Relaxed structures: F-43m HfPdSn(110) on F-43m GaAs(110)

3 cells of HfPdSn(110) on 4 of GaAs(110), with [1-1-2] along [1-10]; the film is strained by +3.5% and +3.5% in the plane and −2.7% along its normal. The learned potential PET-MAD placed the film on the substrate, for up to three pairs of terminations. DFT then relaxed up to 6 Å on each side of the interface, with the rest of the substrate held and the rest of the film rigid, and the same atoms of each slab alone.

The interface (48 As, 48 Ga, 30 Hf, 30 Pd and 30 Sn atoms), relaxed in r2SCAN+rVV10:
186
Lattice="7.9899 0 0 0 11.2994 0 0 0 57.6" pbc="T T F"
As 3.987 1.229 6.802
As 7.982 1.229 6.802
As 3.987 6.878 6.802
As 7.982 6.878 6.802
Ga 1.99 2.421 7.471
Ga 5.985 2.421 7.471
Ga 1.99 8.071 7.471
Ga 5.985 8.071 7.471
Ga 3.994 0.015 8.956
Ga 7.989 0.015 8.956
Ga 3.994 5.665 8.956
Ga 7.989 5.665 8.956
As 1.995 4.246 9.056
As 5.99 4.246 9.056
As 1.995 9.896 9.056
As 5.99 9.896 9.056
As 3.994 1.387 11.021
As 7.989 1.387 11.021
As 3.994 7.037 11.021
As 7.989 7.037 11.021
Ga 1.997 2.811 11.053
Ga 5.992 2.811 11.053
Ga 1.997 8.46 11.053
Ga 5.992 8.46 11.053
Ga 0 0 13.035
Ga 3.995 0 13.035
As 1.998 4.237 13.035
As 5.992 4.237 13.035
Ga 0 5.65 13.035
Ga 3.995 5.65 13.035
As 1.998 9.887 13.035
As 5.992 9.887 13.035
As 0 1.412 15.032
As 3.995 1.412 15.032
Ga 1.998 2.825 15.032
Ga 5.992 2.825 15.032
As 0 7.062 15.032
As 3.995 7.062 15.032
Ga 1.998 8.475 15.032
Ga 5.992 8.475 15.032
Ga 0 0 17.03
Ga 3.995 0 17.03
As 1.998 4.237 17.03
As 5.992 4.237 17.03
Ga 0 5.65 17.03
Ga 3.995 5.65 17.03
As 1.998 9.887 17.03
As 5.992 9.887 17.03
As 0 1.412 19.027
As 3.995 1.412 19.027
Ga 1.998 2.825 19.027
Ga 5.992 2.825 19.027
As 0 7.062 19.027
As 3.995 7.062 19.027
Ga 1.998 8.475 19.027
Ga 5.992 8.475 19.027
Ga 0 0 21.025
Ga 3.995 0 21.025
As 1.998 4.237 21.025
As 5.992 4.237 21.025
Ga 0 5.65 21.025
Ga 3.995 5.65 21.025
As 1.998 9.887 21.025
As 5.992 9.887 21.025
As 0 1.412 23.022
As 3.995 1.412 23.022
Ga 1.998 2.825 23.022
Ga 5.992 2.825 23.022
As 0 7.062 23.022
As 3.995 7.062 23.022
Ga 1.998 8.475 23.022
Ga 5.992 8.475 23.022
Ga 4.029 0.032 25.037
Ga 7.957 0.015 25.025
As 6.032 4.304 24.983
Ga 3.937 5.556 24.953
Ga 0.082 5.658 25.019
As 5.991 9.866 25.019
As 2.002 9.96 25.002
As 1.977 4.121 25.088
As 3.864 7.027 26.863
Ga 5.942 8.292 26.893
As 4.115 1.519 27.023
Ga 6.068 2.991 27.009
As 0.081 7.07 27.002
Ga 1.986 8.598 27.012
As 7.904 1.372 27.081
Ga 1.983 2.716 27.165
Ga 4.386 0.071 28.926
As 2.124 10.206 28.926
As 6.111 4.466 29.026
As 5.834 9.312 29.046
Ga 7.627 11.061 28.953
Ga 4.205 6.263 29.104
Ga 0.213 5.912 29.172
As 1.682 3.847 29.327
Hf 3.618 9.511 31.004
Sn 5.927 0.553 31.191
Hf 0.584 2.244 31.226
Sn 0.825 7.767 31.225
Pd 0.743 10.691 31.16
Pd 6.038 3.245 31.332
Hf 6.059 5.975 31.254
Pd 3.461 6.882 31.347
Sn 3.44 4.14 31.381
Sn 2.115 0.287 33.276
Hf 7.398 9.706 33.295
Pd 4.751 10.652 33.331
Hf 4.665 2.183 33.426
Pd 1.987 3.089 33.393
Sn 7.406 4.13 33.435
Hf 2.015 5.946 33.443
Pd 7.394 6.917 33.419
Sn 4.794 7.88 33.437
Sn 6.091 0.313 35.522
Sn 3.414 4.099 35.547
Hf 3.381 9.728 35.517
Pd 0.733 10.671 35.505
Hf 0.688 2.155 35.552
Pd 6.042 3.118 35.568
Hf 6.03 5.946 35.566
Pd 3.39 6.906 35.571
Sn 0.771 7.895 35.561
Sn 2.095 0.334 37.707
Hf 4.7 2.177 37.709
Pd 2.059 3.134 37.71
Sn 7.422 4.101 37.707
Hf 2.037 5.944 37.709
Pd 7.385 6.9 37.71
Sn 4.759 7.867 37.707
Hf 7.364 9.71 37.709
Pd 4.722 10.667 37.71
Sn 6.09 0.334 39.874
Hf 0.705 2.177 39.876
Pd 6.054 3.134 39.877
Sn 3.427 4.101 39.874
Hf 6.032 5.944 39.876
Pd 3.39 6.9 39.877
Sn 0.764 7.867 39.874
Hf 3.369 9.71 39.876
Pd 0.727 10.667 39.877
Sn 2.095 0.334 42.042
Hf 4.7 2.177 42.044
Pd 2.059 3.134 42.044
Sn 7.422 4.101 42.042
Hf 2.037 5.944 42.044
Pd 7.385 6.9 42.044
Sn 4.759 7.867 42.042
Hf 7.364 9.71 42.044
Pd 4.722 10.667 42.044
Sn 6.09 0.334 44.209
Hf 0.705 2.177 44.211
Pd 6.054 3.134 44.211
Sn 3.427 4.101 44.209
Hf 6.032 5.944 44.211
Pd 3.39 6.9 44.211
Sn 0.764 7.867 44.209
Hf 3.369 9.71 44.211
Pd 0.727 10.667 44.211
Sn 2.095 0.334 46.376
Hf 4.7 2.177 46.378
Pd 2.059 3.134 46.378
Sn 7.422 4.101 46.376
Hf 2.037 5.944 46.378
Pd 7.385 6.9 46.378
Sn 4.759 7.867 46.376
Hf 7.364 9.71 46.378
Pd 4.722 10.667 46.378
Sn 6.103 0.342 48.541
Pd 6.05 3.132 48.52
Sn 3.44 4.109 48.541
Pd 3.387 6.898 48.52
Sn 0.777 7.875 48.541
Pd 0.723 10.665 48.52
Hf 0.71 2.18 48.59
Hf 6.037 5.947 48.59
Hf 3.374 9.713 48.59
Hf 4.654 2.141 50.577
Pd 2.056 3.135 50.615
Hf 1.991 5.907 50.577
Pd 7.383 6.902 50.615
Hf 7.317 9.674 50.577
Pd 4.719 10.668 50.615
Sn 2.073 0.318 50.815
Sn 7.4 4.085 50.815
Sn 4.736 7.851 50.815

The strained slab of F-43m HfPdSn(110) alone (30 Hf, 30 Pd and 30 Sn atoms), relaxed in r2SCAN+rVV10:
90
Lattice="7.9899 0 0 0 11.2994 0 0 0 33.6" pbc="T T F"
Sn 6.059 0.322 6.952
Sn 3.396 4.089 6.952
Sn 0.733 7.855 6.952
Hf 0.673 2.162 7.19
Pd 6.109 3.183 7.175
Hf 5.999 5.928 7.19
Pd 3.446 6.949 7.175
Hf 3.336 9.695 7.19
Pd 0.783 10.716 7.175
Hf 4.723 2.203 9.175
Pd 2.038 3.126 9.236
Hf 2.06 5.97 9.175
Pd 7.365 6.893 9.236
Hf 7.386 9.736 9.175
Pd 4.702 10.659 9.236
Sn 2.129 0.367 9.252
Sn 7.455 4.133 9.252
Sn 4.792 7.9 9.252
Sn 6.105 0.353 11.376
Hf 0.707 2.187 11.393
Pd 6.067 3.15 11.386
Sn 3.442 4.12 11.376
Hf 6.033 5.953 11.393
Pd 3.404 6.917 11.386
Sn 0.778 7.886 11.376
Hf 3.37 9.72 11.393
Pd 0.74 10.683 11.386
Sn 2.111 0.353 13.544
Hf 4.716 2.197 13.546
Pd 2.074 3.153 13.546
Sn 7.438 4.12 13.544
Hf 2.053 5.963 13.546
Pd 7.401 6.92 13.546
Sn 4.774 7.886 13.544
Hf 7.379 9.73 13.546
Pd 4.738 10.686 13.546
Sn 6.106 0.353 15.711
Hf 0.721 2.197 15.713
Pd 6.069 3.153 15.714
Sn 3.443 4.12 15.711
Hf 6.048 5.963 15.713
Pd 3.406 6.92 15.714
Sn 0.779 7.886 15.711
Hf 3.384 9.73 15.713
Pd 0.743 10.686 15.714
Sn 2.111 0.353 17.878
Hf 4.716 2.197 17.88
Pd 2.074 3.153 17.881
Sn 7.438 4.12 17.878
Hf 2.053 5.963 17.88
Pd 7.401 6.92 17.881
Sn 4.774 7.886 17.878
Hf 7.379 9.73 17.88
Pd 4.738 10.686 17.881
Sn 6.106 0.353 20.045
Hf 0.721 2.197 20.047
Pd 6.069 3.153 20.048
Sn 3.443 4.12 20.045
Hf 6.048 5.963 20.047
Pd 3.406 6.92 20.048
Sn 0.779 7.886 20.045
Hf 3.384 9.73 20.047
Pd 0.743 10.686 20.048
Sn 2.111 0.353 22.212
Hf 4.716 2.197 22.214
Pd 2.074 3.153 22.215
Sn 7.438 4.12 22.212
Hf 2.053 5.963 22.214
Pd 7.401 6.92 22.215
Sn 4.774 7.886 22.212
Hf 7.379 9.73 22.214
Pd 4.738 10.686 22.215
Sn 6.119 0.361 24.378
Hf 0.726 2.199 24.426
Pd 6.066 3.151 24.357
Sn 3.455 4.128 24.378
Hf 6.053 5.966 24.426
Pd 3.402 6.917 24.357
Sn 0.792 7.894 24.378
Hf 3.389 9.732 24.426
Pd 0.739 10.684 24.357
Hf 4.669 2.16 26.413
Hf 2.006 5.927 26.413
Hf 7.333 9.693 26.413
Pd 2.072 3.155 26.451
Pd 7.398 6.921 26.451
Pd 4.735 10.688 26.451
Sn 2.089 0.338 26.652
Sn 7.415 4.104 26.652
Sn 4.752 7.871 26.652
